Relaxed structures: Sc10Ge4N3

One point defect at a time was put into Sc10Ge4N3: N vacancy (site 1 of 2); N vacancy (site 2 of 2); Ge vacancy (12-fold site). The perfect cell has 34 atoms. Its lattice was held, and the atoms relaxed.

Sc10Ge4N3 (I4/mmm), relaxed in r2SCAN+D3(BJ):
{"group": "I4/mmm", "cell": {"a": 4.291, "c": 31.295}, "sites": [["Ge", "4e", 0, 0, 0.2998], ["Ge", "4e", 0, 0, 0.4313], ["N", "2a", 0, 0, 0], ["N", "4e", 0, 0, 0.1394], ["Sc", "4c", 0, 0.5, 0], ["Sc", "4e", 0, 0, 0.0693], ["Sc", "4e", 0, 0, 0.2115], ["Sc", "8g", 0, 0.5, 0.1383]]}

A neutral N vacancy (site 1 of 2) in Sc10Ge4N3 (I4/mmm), 34-atom cell, relaxed in r2SCAN:
{"group": "Cmmm", "cell": {"a": 6.099, "b": 31.459, "c": 6.099}, "sites": [["Ge", "4i", 0, 0.2998, 0], ["Ge", "4i", 0, 0.4322, 0], ["Ge", "4j", 0, 0.0679, 0.5], ["Ge", "4j", 0, 0.2003, 0.5], ["N", "2c", 0, 0.5, 0.5], ["N", "4i", 0, 0.1399, 0], ["N", "4j", 0, 0.3609, 0.5], ["Sc", "4i", 0, 0.0708, 0], ["Sc", "4i", 0, 0.2114, 0], ["Sc", "4j", 0, 0.2885, 0.5], ["Sc", "4j", 0, 0.4306, 0.5], ["Sc", "8o", 0.2491, 0.5, 0.2508], ["Sc", "16r", 0.25, 0.1391, 0.2502]]}

A neutral N vacancy (site 1 of 2) in Sc10Ge4N3 (I4/mmm), 34-atom cell, relaxed in PBEsol:
{"group": "Cmmm", "cell": {"a": 6.052, "b": 31.184, "c": 6.052}, "sites": [["Ge", "4i", 0, 0.2999, 0], ["Ge", "4i", 0, 0.432, 0], ["Ge", "4j", 0, 0.068, 0.5], ["Ge", "4j", 0, 0.2002, 0.5], ["N", "2c", 0, 0.5, 0.5], ["N", "4i", 0, 0.1399, 0], ["N", "4j", 0, 0.3606, 0.5], ["Sc", "4i", 0, 0.0706, 0], ["Sc", "4i", 0, 0.2112, 0], ["Sc", "4j", 0, 0.2887, 0.5], ["Sc", "4j", 0, 0.4305, 0.5], ["Sc", "8o", 0.2489, 0.5, 0.2509], ["Sc", "16r", 0.25, 0.1388, 0.2502]]}

A neutral N vacancy (site 1 of 2) in Sc10Ge4N3 (I4/mmm), 34-atom cell, relaxed in r2SCAN+D3(BJ):
{"group": "Cmmm", "cell": {"a": 6.068, "b": 31.295, "c": 6.068}, "sites": [["Ge", "4i", 0, 0.2998, 0], ["Ge", "4i", 0, 0.4321, 0], ["Ge", "4j", 0, 0.0679, 0.5], ["Ge", "4j", 0, 0.2003, 0.5], ["N", "2c", 0, 0.5, 0.5], ["N", "4i", 0, 0.1399, 0], ["N", "4j", 0, 0.3608, 0.5], ["Sc", "4i", 0, 0.0706, 0], ["Sc", "4i", 0, 0.2116, 0], ["Sc", "4j", 0, 0.2883, 0.5], ["Sc", "4j", 0, 0.4306, 0.5], ["Sc", "8o", 0.2494, 0.5, 0.2504], ["Sc", "16r", 0.25, 0.139, 0.2502]]}

A neutral N vacancy (site 2 of 2) in Sc10Ge4N3 (I4/mmm), 34-atom cell, relaxed in r2SCAN:
33
Lattice="4.313 4.313 0 -4.313 4.313 0 2.1565 -2.1565 15.7297" pbc="T T T"
N 0 0 0.007
Sc 0 4.313 2.093
Sc 0 0 2.175
Ge -2.156 2.156 2.184
Ge 2.156 2.156 2.184
N 0 0 4.373
Sc 0.001 2.163 4.369
Sc -2.15 4.314 4.369
Sc 2.15 4.312 4.369
Sc -0.001 6.463 4.369
Ge -2.156 2.156 6.29
Ge 2.156 2.156 6.291
Sc 0 0 6.661
Sc 0 4.313 6.813
Sc -2.156 2.156 9.079
Sc 2.156 2.156 9.076
Ge 0 0 9.44
Ge 0 4.313 9.486
N -2.156 2.156 11.343
N 2.156 2.156 11.343
Sc 2.153 -0.001 11.377
Sc -0.001 2.153 11.377
Sc 4.314 2.16 11.377
Sc 2.16 4.314 11.377
Sc -2.156 2.156 13.538
Sc 2.156 2.156 13.532
Ge 0 0 13.569
Ge 0 4.313 13.571
Sc 2.155 -0.004 15.686
Sc -0.004 2.155 15.686
N 2.156 2.156 15.694
Sc 4.317 2.158 15.686
Sc 2.158 4.317 15.686

A neutral N vacancy (site 2 of 2) in Sc10Ge4N3 (I4/mmm), 34-atom cell, relaxed in PBEsol:
33
Lattice="4.2796 4.2796 0 -4.2796 4.2796 0 2.1398 -2.1398 15.5921" pbc="T T T"
N 0 0 0.006
Sc 0 4.28 2.082
Sc 0 0 2.157
Ge -2.14 2.14 2.162
Ge 2.14 2.14 2.163
N 0 0 4.346
Sc 0.001 2.142 4.321
Sc -2.137 4.28 4.321
Sc 2.137 4.279 4.321
Sc -0.001 6.417 4.321
Ge -2.14 2.14 6.23
Ge 2.14 2.14 6.23
Sc 0 0 6.602
Sc 0 4.28 6.74
Sc -2.14 2.14 9.001
Sc 2.14 2.14 8.998
Ge 0 0 9.362
Ge 0 4.28 9.404
N -2.14 2.14 11.236
N 2.14 2.14 11.236
Sc 2.137 -0.001 11.285
Sc -0.001 2.137 11.285
Sc 4.281 2.143 11.285
Sc 2.143 4.281 11.285
Sc -2.14 2.14 13.419
Sc 2.14 2.14 13.415
Ge 0 0 13.451
Ge 0 4.28 13.452
Sc 2.139 -0.004 15.555
Sc -0.004 2.139 15.555
N 2.14 2.14 15.563
Sc 4.283 2.14 15.555
Sc 2.14 4.283 15.555

A neutral N vacancy (site 2 of 2) in Sc10Ge4N3 (I4/mmm), 34-atom cell, relaxed in r2SCAN+D3(BJ):
33
Lattice="4.291 4.291 0 -4.291 4.291 0 2.1455 -2.1455 15.6474" pbc="T T T"
N 0 0 0.008
Sc 0 4.291 2.086
Sc 0 0 2.166
Ge -2.146 2.146 2.172
Ge 2.146 2.146 2.172
Sc 0.001 2.156 4.343
Sc -2.135 4.292 4.343
Sc 2.135 4.29 4.343
Sc -0.001 6.426 4.343
N 0 0 4.355
Ge -2.146 2.146 6.259
Ge 2.146 2.146 6.259
Sc 0 0 6.63
Sc 0 4.291 6.778
Sc -2.146 2.146 9.026
Sc 2.146 2.146 9.023
Ge 0 0 9.389
Ge 0 4.291 9.435
Sc 2.142 -0.001 11.32
N -2.146 2.146 11.28
Sc -0.001 2.142 11.32
N 2.146 2.146 11.279
Sc 4.292 2.149 11.32
Sc 2.149 4.292 11.32
Ge 0 0 13.497
Sc -2.146 2.146 13.467
Sc 2.146 2.146 13.462
Ge 0 4.291 13.499
Sc 2.144 -0.004 15.606
Sc -0.004 2.144 15.606
N 2.146 2.146 15.613
Sc 4.295 2.147 15.606
Sc 2.147 4.295 15.606

A neutral Ge vacancy (12-fold site) in Sc10Ge4N3 (I4/mmm), 34-atom cell, relaxed in r2SCAN:
33
Lattice="4.313 4.313 0 -4.313 4.313 0 2.1565 -2.1565 15.7297" pbc="T T T"
Sc -0.02 2.157 0.048
Sc -2.156 4.293 0.048
Sc 2.156 4.333 0.048
Sc 0.02 6.469 0.048
Ge -2.156 2.156 2.134
Ge 2.156 2.156 2.128
Sc 0 0 2.2
Sc 0 4.313 2.202
N 0 0 4.386
Sc 0.003 2.157 4.36
Sc -2.156 4.316 4.36
N 0 4.313 4.392
Sc 2.156 4.31 4.36
Sc -0.003 6.469 4.36
Ge -2.156 2.156 6.292
Ge 2.156 2.156 6.29
Sc 0 0 6.642
Sc 0 4.313 6.65
Sc 2.156 2.156 9.049
Sc -2.156 2.156 9.051
Ge 0 0 9.439
Ge 0 4.313 9.472
Sc 2.134 0 11.331
Sc 0 2.134 11.331
Sc 4.313 2.179 11.331
Sc 2.179 4.313 11.331
N -2.156 2.156 11.365
N 2.156 2.156 11.366
Sc -2.156 2.156 13.549
Sc 2.156 2.156 13.55
Ge 0 0 13.565
N -2.156 2.156 15.714
N 2.156 2.156 15.714

A neutral Ge vacancy (12-fold site) in Sc10Ge4N3 (I4/mmm), 34-atom cell, relaxed in PBEsol:
33
Lattice="4.2796 4.2796 0 -4.2796 4.2796 0 2.1398 -2.1398 15.5921" pbc="T T T"
Sc -0.025 2.14 0.056
Sc -2.14 4.255 0.056
Sc 2.14 4.304 0.056
Sc 0.025 6.419 0.056
Ge -2.14 2.14 2.118
Ge 2.14 2.14 2.105
Sc 0 0 2.184
Sc 0 4.28 2.186
Sc 0.003 2.14 4.318
Sc -2.139 4.282 4.318
Sc 2.139 4.277 4.318
Sc -0.003 6.419 4.318
N 0 0 4.358
N 0 4.28 4.364
Ge -2.14 2.14 6.229
Ge 2.14 2.14 6.225
Sc 0 0 6.585
Sc 0 4.28 6.595
Sc -2.14 2.14 8.972
Sc 2.14 2.14 8.97
Ge 0 0 9.359
Ge 0 4.28 9.397
Sc 2.113 0 11.225
Sc 0 2.113 11.225
Sc 4.28 2.167 11.225
Sc 2.167 4.28 11.225
N -2.14 2.14 11.263
N 2.14 2.14 11.263
Ge 0 0 13.446
Sc -2.14 2.14 13.429
Sc 2.14 2.14 13.429
N -2.14 2.14 15.574
N 2.14 2.14 15.574

A neutral Ge vacancy (12-fold site) in Sc10Ge4N3 (I4/mmm), 34-atom cell, relaxed in r2SCAN+D3(BJ):
33
Lattice="4.291 4.291 0 -4.291 4.291 0 2.1455 -2.1455 15.6474" pbc="T T T"
Sc -0.019 2.146 0.046
Sc -2.145 4.272 0.046
Sc 2.145 4.31 0.046
Sc 0.019 6.436 0.046
Ge -2.146 2.146 2.125
Ge 2.146 2.146 2.118
Sc 0 0 2.188
Sc 0 4.291 2.19
Sc 0.003 2.146 4.336
Sc -2.145 4.294 4.336
Sc 2.145 4.288 4.336
Sc -0.003 6.436 4.336
N 0 0 4.367
N 0 4.291 4.373
Ge -2.146 2.146 6.26
Ge 2.146 2.146 6.258
Sc 0 0 6.614
Sc 0 4.291 6.622
Sc -2.146 2.146 8.998
Sc 2.146 2.146 8.997
Ge 0 0 9.388
Ge 0 4.291 9.42
Sc 2.124 0 11.274
N -2.146 2.146 11.303
Sc 0 2.124 11.274
N 2.146 2.146 11.304
Sc 4.291 2.167 11.274
Sc 2.167 4.291 11.274
Ge 0 0 13.494
Sc -2.146 2.146 13.478
Sc 2.146 2.146 13.478
N -2.146 2.146 15.631
N 2.146 2.146 15.631
